Relaxed point defects in Mg2Cd2TeSe3 (C2)

Each is one defect in a periodic cell, named by the atoms that it adds and removes. Nearby atoms may have rearranged, and its site needn't be the most stable one. Unless it was free, the lattice is the bulk crystal's, which may come from another functional.

Cd in place of one Te atom (Cd13Mg12Se18Te5, charge +4), relaxed in r2SCAN+rVV10:
48
Lattice="4.1003 -9.1919 5.4937 4.1003 9.1919 5.4937 -5.4714 0 10.9702" pbc="T T T"
Mg 0.688 0.101 2.011
Se 1.384 -1.649 4.025
Se 1.383 4.452 3.993
Cd 1.964 -3.023 6.118
Cd 2.004 0.199 6.192
Cd 2.007 5.885 6.162
Se 0.057 -4.65 6.824
Se -0.112 1.476 6.922
Mg -2.013 -0.038 7.713
Mg 4.838 3.039 7.662
Se 2.717 4.32 8.142
Mg 5.03 -2.703 8.155
Se 2.683 -1.66 8.199
Se 2.749 -7.844 8.287
Mg 0.59 3.102 8.76
Mg 0.553 -3.066 8.993
Se 5.551 1.357 9.475
Se -1.375 -1.594 9.633
Se -1.35 4.566 9.586
Cd 3.195 5.954 10.047
Cd -2.933 2.624 10.176
Cd 3.449 -6.242 10.281
Cd 3.538 -0.076 10.455
Te 1.396 1.559 10.91
Te 1.375 -4.61 11.023
Te 1.359 7.673 11.03
Cd -0.681 -6.336 11.654
Cd -0.625 -0.149 11.744
Cd -0.702 5.962 11.736
Cd 5.736 2.475 11.778
Se 4.117 -1.698 12.402
Se -2.702 1.434 12.456
Mg 2.08 -3.068 13.162
Mg 2.024 2.939 13.193
Se 0.023 -7.808 13.732
Mg -2.177 -2.75 13.683
Se 0.078 4.428 13.704
Se 0.047 -1.687 13.793
Mg 4.776 -0.099 14.298
Mg -2.021 3.127 14.257
Se 2.846 1.406 15.011
Cd 0.809 -0.109 15.772
Cd 0.772 5.892 15.754
Te -1.276 1.582 16.404
Te -1.339 7.562 16.488
Se 1.396 -1.604 17.883
Se 1.383 4.402 17.898
Mg 2.148 -0.07 19.803

Cd in place of one Te atom (Cd13Mg12Se18Te5, charge -2), relaxed in r2SCAN+rVV10:
48
Lattice="4.1003 -9.1919 5.4937 4.1003 9.1919 5.4937 -5.4714 0 10.9702" pbc="T T T"
Mg 0.757 0.034 2.277
Se 1.542 -1.735 4.04
Se 1.424 4.539 4.349
Cd 1.92 -5.418 5.445
Te 4.114 7.669 5.562
Cd 4.597 -5.158 6.209
Cd 2.03 -0.221 6.16
Cd 2.051 5.997 6.451
Se 0.024 1.407 6.902
Mg -1.966 -0.03 7.675
Mg 4.904 2.978 7.656
Mg 4.873 -3.094 7.916
Se 2.794 -7.666 8.058
Se 2.698 -1.759 8.24
Se 2.879 4.374 8.364
Mg 0.758 3.007 8.779
Mg 0.592 -3.086 8.896
Se -1.094 4.611 9.402
Se 5.487 1.36 9.533
Se -1.363 -1.593 9.621
Cd 3.457 -6.335 10.21
Cd 3.449 -0.147 10.225
Cd 3.555 6.014 10.369
Te 1.405 7.724 10.918
Te 1.258 1.428 11.005
Te 1.364 -4.64 11.052
Cd -0.78 -6.41 11.619
Cd -0.729 6.011 11.623
Cd -0.977 -0.112 11.869
Se -2.94 1.606 12.302
Se 4.099 -1.535 12.412
Se 3.902 4.531 12.566
Mg 1.95 3.034 13.144
Mg 2.102 -2.95 13.154
Se 0.024 -7.922 13.643
Se -0.107 4.452 13.691
Se -0.132 -1.81 13.777
Mg 4.87 0.142 14.211
Mg -2.22 3.085 14.227
Mg -1.98 -3.657 14.582
Cd 0.373 -5.391 14.744
Se 2.715 1.37 14.955
Cd 0.687 -0.223 15.729
Cd 0.702 5.965 15.73
Te -1.382 1.532 16.405
Se 1.355 4.444 17.808
Se 1.325 -1.641 17.914
Mg 2.036 -0.019 19.793

Cd in place of one Te atom (Cd13Mg12Se18Te5, charge -4), loosely relaxed in r2SCAN+rVV10:
48
Lattice="4.1003 -9.1919 5.4937 4.1003 9.1919 5.4937 -5.4714 0 10.9702" pbc="T T T"
Mg 0.792 0.171 2.194
Se 1.601 -1.374 3.986
Te 4.078 7.738 5.508
Te 4.147 1.713 5.593
Cd 3.127 -7.029 5.765
Cd 2.509 -4.396 5.819
Cd 1.958 5.959 6.126
Cd 2.048 -0.057 6.237
Se -0.021 1.512 6.939
Mg 4.616 -3.263 7.236
Mg -2.045 0.011 7.597
Mg 4.977 3.195 7.929
Se 2.68 -1.687 8.246
Se 2.794 4.509 8.201
Se 2.693 -7.939 8.395
Mg 0.688 3.178 8.787
Mg 0.559 -2.976 8.914
Se 5.381 -4.589 9.407
Se 5.435 1.129 9.356
Se -1.362 4.459 9.517
Se -1.375 -1.449 9.623
Cd 3.449 -6.232 10.238
Cd 3.359 -0.191 10.307
Cd 4.073 5.681 10.306
Te 1.37 1.653 11.02
Te 1.641 7.444 10.977
Te 1.371 -4.533 11.065
Cd -0.628 5.908 11.573
Cd -0.736 -6.27 11.752
Cd -0.883 0.122 11.753
Se -2.878 1.723 12.273
Se -2.692 -4.561 12.432
Se 4.056 -1.607 12.472
Se 3.913 4.499 12.793
Mg 2.073 -3.035 13.276
Mg 1.979 3.068 13.332
Se -0.022 -7.874 13.689
Se 0.013 -1.538 13.657
Se -0.113 4.47 13.782
Mg -2.202 3.077 14.291
Mg -1.879 -3.106 14.51
Mg 4.766 -0.122 14.454
Se 2.758 1.38 15.119
Cd -0.344 -5.324 15.551
Cd 0.655 -0.126 15.806
Cd 0.748 6.033 15.773
Se 1.314 -1.802 17.775
Mg 2.038 -0.149 19.582

Cd in place of one Te atom (Cd13Mg12Se18Te5, charge -3, atomic moments summing to 0.4 μB), relaxed in r2SCAN+rVV10:
48
Lattice="4.1003 -9.1919 5.4937 4.1003 9.1919 5.4937 -5.4714 0 10.9702" pbc="T T T"
Mg 0.758 0.113 2.193
Se 1.481 -1.523 3.998
Te 4.103 1.641 5.526
Cd 3.135 -6.945 5.671
Cd 2.35 -4.33 5.888
Cd 1.996 5.952 6.127
Cd 2.014 -0.131 6.206
Se 0.004 1.498 6.927
Mg 4.787 -3.286 7.143
Mg -2.056 0.118 7.705
Mg 4.929 3.098 7.793
Se 2.74 -1.803 8.148
Se 2.819 4.499 8.246
Se 2.703 -7.88 8.324
Mg 0.567 -2.991 8.839
Mg 0.715 3.127 8.803
Se 5.42 -4.594 9.406
Se 5.424 1.161 9.363
Se -1.334 4.434 9.504
Se -1.362 -1.5 9.602
Cd 3.482 -6.243 10.227
Cd 3.394 -0.282 10.219
Cd 3.561 6.068 10.299
Te 1.366 -4.55 10.993
Te 1.395 1.546 10.99
Te 1.367 7.685 11.029
Cd -0.74 5.902 11.595
Cd -0.713 -6.286 11.77
Cd -0.807 -0.036 11.792
Se -2.795 1.568 12.341
Se 4.08 -1.625 12.438
Se -2.671 -4.608 12.544
Se 3.869 4.623 12.543
Mg 2.119 -3.08 13.227
Mg 1.985 3.091 13.207
Se 0.022 -1.673 13.74
Se 0.011 -7.716 13.824
Se -0.075 4.484 13.777
Mg 4.722 -0.001 14.328
Mg -2.169 3.082 14.257
Mg -1.869 -3.2 14.656
Se 2.745 1.488 15.061
Cd 0.712 -0.105 15.765
Cd 0.783 5.986 15.842
Cd -0.042 -5.363 16.122
Te -1.364 7.708 16.462
Se 1.355 -1.667 17.816
Mg 2.095 -0.046 19.634

One interstitial Mg atom (Cd24Mg25Se36Te12, charge +2), relaxed in r2SCAN+rVV10:
97
Lattice="1.3646 9.1919 10.9788 -1.3646 9.1919 -10.9788 -13.672 6.128 -0.0172" pbc="T T T"
Mg -7.517 12.257 -8.79
Mg -14.299 15.089 -8.786
Se -2.642 10.607 -8.24
Se -9.595 13.64 -8.222
Mg -4.835 9.188 -7.666
Mg -11.633 12.202 -7.672
Se -6.78 10.658 -6.927
Se -13.621 13.618 -6.865
Cd -2.018 5.923 -6.185
Cd -8.789 9.036 -6.218
Cd -8.788 15.161 -6.201
Cd -2.082 12.076 -5.951
Te -4.061 7.691 -5.496
Te -10.893 10.712 -5.485
Te -4.133 13.816 -5.478
Te -10.904 16.816 -5.445
Cd -6.217 12.095 -4.754
Cd -13.003 15.126 -4.762
Se -8.215 7.567 -4.071
Se -8.22 13.701 -4.055
Se -1.384 4.481 -4.035
Se -1.353 10.569 -3.967
Mg -3.399 9.168 -3.267
Mg -10.205 12.266 -3.323
Mg -3.385 15.325 -3.286
Mg -10.18 18.389 -3.301
Se -5.463 16.695 -2.756
Se -12.3 19.72 -2.772
Se -5.462 10.559 -2.742
Se -12.295 13.602 -2.716
Mg -0.764 6.196 -2.27
Mg -7.544 9.19 -2.212
Mg -7.539 15.326 -2.19
Mg -0.711 12.257 -2.128
Se -2.721 7.557 -1.393
Se -9.495 10.677 -1.427
Se -2.704 13.696 -1.436
Se -9.514 16.777 -1.433
Cd -11.487 9.071 -0.897
Cd -4.786 5.997 -0.734
Cd -4.728 12.108 -0.721
Cd -11.535 15.204 -0.738
Cd -4.771 18.216 -0.718
Cd -11.556 21.256 -0.735
Te -0.019 4.606 -0.012
Te -6.868 7.7 0.012
Te -6.8 13.821 -0.007
Te -0.004 16.814 -0.037
Te -13.648 16.851 0.005
Te -6.834 19.939 -0.004
Cd -2.31 2.924 0.602
Cd -8.86 5.897 0.663
Cd -2.099 9.07 0.721
Cd -8.887 12.145 0.726
Cd -2.114 15.141 0.719
Cd -8.92 18.234 0.716
Se -4.18 4.546 1.439
Se -4.118 10.646 1.42
Se -10.916 13.735 1.405
Se -4.093 16.79 1.425
Se -10.951 19.818 1.414
Se -11.027 7.62 1.454
Mg -13.039 9.095 2.06
Mg -6.077 9.202 2.194
Mg -12.922 12.408 2.165
Mg -6.087 15.342 2.179
Mg -12.941 18.39 2.174
Se -1.367 7.517 2.749
Se -8.138 10.601 2.74
Se -1.359 13.618 2.743
Se -8.171 16.701 2.738
Mg -3.444 6.154 3.305
Mg -3.447 12.26 3.296
Mg -10.263 15.359 3.286
Mg -10.109 9.19 3.387
Se -12.281 10.592 3.996
Se -12.265 16.769 4.042
Se -5.428 7.577 4.062
Se -5.409 13.729 4.05
Cd -0.629 9.081 4.765
Cd -7.398 12.129 4.781
Te -9.56 13.773 5.435
Te -2.744 10.733 5.478
Cd -4.84 9.053 6.21
Cd -4.813 15.194 6.189
Cd -11.655 18.241 6.164
Cd -11.646 12.179 6.301
Se -0.045 7.576 6.898
Se -6.853 10.651 6.919
Mg -8.838 15.306 7.617
Mg -2.042 12.26 7.651
Se -4.105 13.643 8.223
Se -10.935 16.665 8.187
Mg 0.653 9.179 8.781
Mg -6.183 12.269 8.79
Se -1.363 10.601 9.503
Se -8.205 13.699 9.518

One interstitial Cd atom (Cd25Mg24Se36Te12, charge +2), loosely relaxed in r2SCAN+rVV10:
97
Lattice="1.3646 9.1919 10.9788 -1.3646 9.1919 -10.9788 -13.672 6.128 -0.0172" pbc="T T T"
Mg -7.486 12.248 -8.788
Mg -14.345 15.27 -8.824
Se -2.733 10.55 -8.261
Se -9.573 13.608 -8.226
Mg -4.829 9.18 -7.678
Mg -11.665 12.252 -7.689
Se -6.8 10.634 -6.918
Se -13.658 13.682 -6.945
Cd -2.009 5.965 -6.212
Cd -8.827 9.059 -6.214
Cd -8.833 15.141 -6.212
Cd -2.176 11.963 -6.139
Te -4.094 7.667 -5.497
Te -10.953 10.709 -5.524
Te -4.105 13.823 -5.494
Te -10.939 16.819 -5.459
Cd -6.202 12.099 -4.783
Cd -13.063 15.124 -4.811
Se -1.412 4.512 -4.062
Se -8.22 7.565 -4.085
Se -8.222 13.69 -4.068
Se -1.375 10.616 -4.03
Mg -10.218 12.246 -3.377
Mg -3.395 9.176 -3.303
Mg -3.394 15.318 -3.29
Mg -10.219 18.386 -3.313
Se -5.465 10.567 -2.756
Se -12.31 13.585 -2.774
Se -5.466 16.69 -2.747
Se -12.305 19.733 -2.734
Mg -0.756 6.129 -2.196
Mg -7.526 9.176 -2.21
Mg -0.733 12.249 -2.154
Mg -7.543 15.321 -2.221
Se -9.586 10.571 -1.522
Se -2.726 7.569 -1.424
Se -2.708 13.699 -1.433
Se -9.504 16.788 -1.432
Cd -11.61 15.305 -0.945
Cd -4.742 5.979 -0.704
Cd -11.609 9.007 -0.74
Cd -4.716 12.101 -0.745
Cd -4.729 18.233 -0.72
Cd -11.582 21.298 -0.701
Te -0.038 4.568 -0.038
Te -6.861 7.668 0.002
Te -0.015 10.718 0.039
Te -6.795 13.827 -0.015
Te -0.025 16.842 -0.019
Te -6.824 19.919 0.004
Cd -8.879 12.094 0.463
Cd -2.155 2.909 0.712
Cd -8.923 5.936 0.726
Cd -2.149 9.043 0.701
Cd -2.124 15.166 0.715
Cd -8.934 18.271 0.727
Se -4.148 4.511 1.433
Se -10.994 7.507 1.367
Se -4.145 10.661 1.422
Se -11.01 13.723 1.408
Se -4.133 16.765 1.42
Se -10.973 19.825 1.419
Mg -13.13 12.263 2.084
Mg -6.059 9.156 2.159
Mg -6.117 15.353 2.178
Mg -12.965 18.415 2.177
Se -8.249 10.546 2.711
Se -1.378 13.632 2.733
Se -8.203 16.7 2.737
Se -1.439 7.53 2.755
Mg -3.502 6.131 3.296
Mg -10.329 8.988 3.289
Mg -3.44 12.262 3.295
Mg -10.328 15.479 3.29
Cd -10.195 12.204 3.424
Se -12.287 10.658 4.031
Se -5.418 13.735 4.043
Se -5.475 7.582 4.073
Se -12.331 16.792 4.062
Cd -0.681 9.074 4.762
Cd -7.289 12.115 4.86
Te -2.761 10.759 5.495
Te -9.557 13.856 5.547
Cd -4.816 9.032 6.207
Cd -4.808 15.176 6.225
Cd -11.7 18.257 6.204
Cd -11.769 12.133 6.355
Se -0.078 7.616 6.913
Se -6.854 10.623 6.949
Mg -2.026 12.267 7.684
Mg -8.79 15.421 7.834
Se -4.106 13.636 8.245
Se -10.955 16.668 8.194
Mg 0.625 9.204 8.814
Mg -6.165 12.26 8.82
Se -1.355 10.641 9.547
Se -8.179 13.671 9.551

One Cd vacancy (Cd23Mg24Se36Te12, charge -2), relaxed in r2SCAN+rVV10:
95
Lattice="1.3646 9.1919 10.9788 -1.3646 9.1919 -10.9788 -13.672 6.128 -0.0172" pbc="T T T"
Mg -7.458 12.262 -8.788
Mg -14.427 15.429 -8.733
Se -9.564 13.625 -8.247
Se -2.732 10.68 -8.064
Mg -4.745 9.255 -7.719
Mg -11.675 12.292 -7.683
Se -6.79 10.648 -6.913
Se -13.638 13.736 -6.924
Cd -1.995 6.025 -6.218
Cd -8.799 9.073 -6.221
Cd -8.837 15.181 -6.199
Te -3.786 13.588 -5.589
Te -4.108 7.69 -5.49
Te -10.941 10.733 -5.51
Te -10.967 16.846 -5.508
Cd -6.029 12.225 -4.823
Cd -13.177 15.262 -4.725
Se -1.475 10.715 -4.164
Se -1.399 4.526 -4.069
Se -8.237 7.584 -4.063
Se -8.196 13.685 -4.074
Mg -3.417 15.23 -3.458
Mg -3.313 9.25 -3.311
Mg -10.202 12.269 -3.325
Mg -10.247 18.386 -3.341
Se -5.469 10.564 -2.766
Se -12.291 13.631 -2.776
Se -5.456 16.672 -2.764
Se -12.322 19.763 -2.777
Mg -0.754 12.201 -2.281
Mg -0.706 6.137 -2.17
Mg -7.541 9.214 -2.195
Mg -7.554 15.319 -2.203
Se -2.702 13.717 -1.452
Se -2.716 7.57 -1.431
Se -9.549 10.637 -1.44
Se -9.542 16.778 -1.447
Cd -4.706 12.1 -0.754
Cd -11.602 21.308 -0.761
Cd -4.715 5.969 -0.679
Cd -11.595 9.055 -0.704
Cd -11.582 15.174 -0.741
Cd -4.707 18.222 -0.742
Te -0.038 4.598 0.006
Te -6.846 7.664 -0.012
Te -0.006 10.748 -0.01
Te -6.831 13.783 -0.01
Te -6.822 19.919 -0.006
Te -13.662 23.024 0.024
Cd -8.976 5.999 0.727
Cd -2.089 9.027 0.721
Cd -8.944 12.1 0.721
Cd -2.105 15.183 0.677
Cd -8.948 18.251 0.704
Cd -2.077 2.82 0.832
Se -4.113 4.515 1.448
Se -10.983 7.586 1.435
Se -4.126 10.64 1.422
Se -10.964 13.714 1.407
Se -4.134 16.768 1.427
Se -10.971 19.851 1.413
Mg -6.104 9.175 2.182
Mg -12.923 12.206 2.22
Mg -6.118 15.326 2.168
Mg -12.958 18.391 2.159
Se -1.363 7.49 2.74
Se -8.195 10.541 2.738
Se -1.37 13.643 2.737
Se -8.206 16.702 2.736
Mg -10.372 9.266 3.328
Mg -3.45 12.261 3.3
Mg -10.284 15.314 3.301
Mg -3.387 6.026 3.443
Se -5.415 7.549 4.049
Se -12.398 10.561 4.031
Se -12.279 16.771 4.043
Se -5.446 13.705 4.054
Cd -0.622 9.006 4.78
Cd -7.484 12.112 4.755
Te -2.731 10.726 5.484
Te -9.59 13.786 5.493
Cd -11.732 12.016 6.06
Cd -4.846 9.028 6.194
Cd -4.826 15.185 6.209
Cd -11.682 18.24 6.199
Se -0.02 7.56 6.929
Se -6.867 10.641 6.911
Mg -2.014 12.26 7.675
Mg -8.858 15.325 7.657
Se -4.106 13.628 8.243
Se -10.945 16.692 8.227
Mg 0.635 9.175 8.8
Mg -6.193 12.258 8.796
Se -1.336 10.652 9.548
Se -8.179 13.711 9.543
